Relaxed structures from a DFT study of these cases:
- interstitial P in TaSi2 (P6222)
- off-center P on Ta's site in TaSi2 (P6222)
- P on Si's site in TaSi2 (P6222)

They can include metastable forms and reference structures, such as a clean host or a free molecule. Learned potentials proposed many of the starting structures, and made any amorphous part.

A periodic cell (PSi161Ta81), relaxed in r2SCAN:
243
Lattice="14.3266 0 0 -7.1633 12.4072 0 0 0 19.6811" pbc="T T T"
Si 1.124 0.646 1.089
Si 5.913 0.658 1.09
Si 10.687 0.657 1.094
Ta -1.193 2.07 1.091
Ta 3.561 2.077 1.142
Ta 8.357 2.069 1.095
Si 1.23 3.493 1.059
Si 6.027 3.48 1.1
Si 10.801 3.479 1.093
Si -1.254 4.793 1.099
Si 3.527 4.804 1.086
Si 8.299 4.792 1.094
Ta -3.58 6.203 1.095
Ta 1.191 6.199 1.096
Ta 5.969 6.204 1.096
Si -1.137 7.616 1.093
Si 3.64 7.617 1.093
Si 8.414 7.615 1.094
Si -3.64 8.927 1.094
Si 1.135 8.927 1.094
Si 5.912 8.927 1.093
Ta -5.968 10.339 1.095
Ta -1.196 10.341 1.094
Ta 3.581 10.338 1.093
Si -3.526 11.75 1.099
Si 6.023 11.748 1.093
Si 1.251 11.752 1.093
Ta 2.388 0.026 3.28
Si -0.033 1.286 3.275
Si 4.809 1.286 3.285
Si 9.551 1.31 3.28
Si 7.161 2.826 3.282
Si 11.941 2.826 3.279
P 2.388 2.856 3.28
Ta 0.024 4.121 3.282
Ta 4.751 4.121 3.278
Ta 9.551 4.136 3.28
Si -2.386 5.446 3.281
Si 7.161 5.446 3.279
Si 2.388 5.484 3.28
Si -0.002 6.962 3.28
Si 4.777 6.962 3.281
Si 9.551 6.959 3.28
Ta -2.387 8.269 3.279
Ta 2.388 8.276 3.28
Ta 7.163 8.269 3.281
Si -4.776 9.578 3.28
Si -0.001 9.583 3.28
Si 4.776 9.583 3.28
Si -2.39 11.09 3.281
Si 2.388 11.092 3.28
Si 7.165 11.09 3.279
Ta 0 12.402 3.28
Ta 4.775 12.402 3.28
Ta 1.214 2.077 5.418
Si 3.651 0.646 5.471
Si 8.415 0.657 5.466
Si 13.189 0.658 5.47
Ta 5.969 2.07 5.469
Ta 10.745 2.069 5.465
Si -1.251 3.48 5.461
Si 3.546 3.493 5.501
Si 8.301 3.479 5.468
Si 1.249 4.804 5.474
Si 6.03 4.793 5.461
Si 10.803 4.792 5.467
Ta -1.193 6.204 5.465
Ta 3.585 6.199 5.465
Ta 8.356 6.203 5.466
Si -3.639 7.615 5.466
Si 1.136 7.617 5.467
Si 5.913 7.616 5.468
Si -1.137 8.927 5.467
Si 3.641 8.927 5.467
Si 8.416 8.927 5.466
Ta -3.583 10.339 5.465
Ta 1.195 10.338 5.467
Ta 5.972 10.341 5.467
Si -6.025 11.75 5.462
Si -1.248 11.748 5.467
Si 3.524 11.752 5.468
Si 1.141 0.664 7.64
Si 1.248 3.47 7.646
Si 5.913 0.657 7.655
Si 10.688 0.657 7.653
Ta -1.192 2.071 7.651
Ta 3.583 2.066 7.654
Ta 8.358 2.068 7.653
Si 6.029 3.481 7.655
Si 10.804 3.479 7.653
Si -1.251 4.791 7.651
Si 3.526 4.798 7.663
Si 8.3 4.793 7.654
Ta -3.581 6.204 7.653
Ta 1.195 6.201 7.654
Ta 5.971 6.204 7.654
Si -1.135 7.615 7.653
Si 3.642 7.616 7.654
Si 8.416 7.616 7.653
Si -3.639 8.927 7.653
Si 1.137 8.927 7.654
Si 5.912 8.928 7.654
Ta -5.968 10.343 7.652
Ta -1.192 10.339 7.654
Ta 3.582 10.339 7.653
Si -3.523 11.748 7.655
Si 1.253 11.751 7.654
Si 6.03 11.752 7.653
Ta 2.388 0.002 9.837
Ta 7.164 0 9.841
Ta 11.94 0 9.839
Si 0.001 1.312 9.838
Si 4.776 1.311 9.841
Si 9.552 1.312 9.841
Si 2.389 2.824 9.84
Si 7.165 2.823 9.842
Si 11.94 2.824 9.839
Ta 0.002 4.135 9.837
Ta 4.777 4.135 9.842
Ta 9.552 4.135 9.84
Si -2.387 5.447 9.84
Si 2.386 5.447 9.844
Si 7.164 5.447 9.841
Si 0 6.959 9.841
Si 4.777 6.96 9.841
Si 9.552 6.96 9.84
Ta -2.387 8.272 9.84
Ta 2.389 8.27 9.84
Ta 7.164 8.272 9.84
Si -4.775 9.583 9.84
Si 0.001 9.583 9.841
Si 4.776 9.583 9.84
Si -2.387 11.095 9.841
Si 2.389 11.095 9.84
Si 7.165 11.097 9.839
Si 3.639 0.656 12.027
Si 8.416 0.656 12.028
Si 13.192 0.657 12.025
Ta 1.194 2.068 12.026
Ta 5.97 2.068 12.028
Ta 10.746 2.068 12.027
Si -1.251 3.48 12.026
Si 3.524 3.479 12.028
Si 8.3 3.48 12.027
Si 1.251 4.791 12.028
Si 6.028 4.791 12.028
Si 10.803 4.792 12.027
Ta -1.194 6.204 12.027
Ta 3.582 6.203 12.027
Ta 8.358 6.204 12.027
Si -3.639 7.616 12.027
Si 1.136 7.616 12.027
Si 5.912 7.616 12.027
Si -1.136 8.928 12.028
Si 3.64 8.927 12.027
Si 8.415 8.928 12.027
Ta -3.581 10.34 12.027
Ta 1.194 10.339 12.028
Ta 5.97 10.34 12.026
Si -6.026 11.752 12.026
Si -1.252 11.752 12.028
Si 3.525 11.751 12.027
Si 1.137 0.656 14.215
Si 5.91 0.657 14.216
Si 10.687 0.656 14.214
Ta -1.194 2.068 14.213
Ta 3.581 2.068 14.215
Ta 8.356 2.068 14.215
Si 1.252 3.479 14.214
Si 6.026 3.48 14.216
Si 10.802 3.48 14.214
Si -1.252 4.791 14.213
Si 3.525 4.791 14.214
Si 8.299 4.792 14.215
Ta -3.582 6.204 14.214
Ta 1.194 6.203 14.214
Ta 5.969 6.204 14.215
Si -1.137 7.616 14.214
Si 3.639 7.616 14.214
Si 8.415 7.616 14.214
Si -3.64 8.928 14.214
Si 1.136 8.927 14.214
Si 5.912 8.928 14.214
Ta -5.97 10.34 14.214
Ta -1.195 10.34 14.215
Ta 3.581 10.339 14.214
Si -3.525 11.752 14.215
Si 1.251 11.751 14.215
Si 6.027 11.752 14.213
Ta 2.388 0.002 16.405
Ta 7.162 0 16.403
Ta 11.938 0 16.401
Si -0.001 1.311 16.4
Si 4.774 1.312 16.404
Si 9.55 1.312 16.401
Si 2.387 2.824 16.402
Si 7.162 2.824 16.402
Si 11.938 2.823 16.4
Ta -0.001 4.135 16.4
Ta 4.774 4.135 16.404
Ta 9.55 4.135 16.402
Si -2.388 5.447 16.401
Si 2.39 5.447 16.398
Si 7.162 5.447 16.402
Si -0.001 6.96 16.401
Si 4.775 6.959 16.401
Si 9.55 6.96 16.401
Ta -2.388 8.272 16.402
Ta 2.387 8.27 16.401
Ta 7.163 8.272 16.401
Si -4.776 9.583 16.402
Si -0.001 9.583 16.402
Si 4.775 9.583 16.4
Si -2.39 11.097 16.402
Si 2.387 11.095 16.401
Si 7.163 11.095 16.4
Si 3.635 0.664 18.602
Si 8.414 0.657 18.589
Si 13.189 0.657 18.587
Ta 1.192 2.066 18.588
Ta 5.968 2.071 18.591
Ta 10.744 2.068 18.588
Si -1.254 3.481 18.586
Si 3.527 3.47 18.595
Si 8.298 3.479 18.589
Si 1.249 4.798 18.578
Si 6.027 4.791 18.59
Si 10.802 4.793 18.588
Ta -1.196 6.204 18.588
Ta 3.58 6.201 18.588
Ta 8.356 6.204 18.588
Si -3.641 7.616 18.588
Si 1.134 7.616 18.588
Si 5.911 7.615 18.588
Si -1.137 8.928 18.588
Si 3.638 8.927 18.587
Si 8.415 8.927 18.589
Ta -3.583 10.343 18.59
Ta 1.193 10.339 18.588
Ta 5.968 10.339 18.587
Si -6.028 11.748 18.587
Si -1.254 11.752 18.588
Si 3.523 11.751 18.588
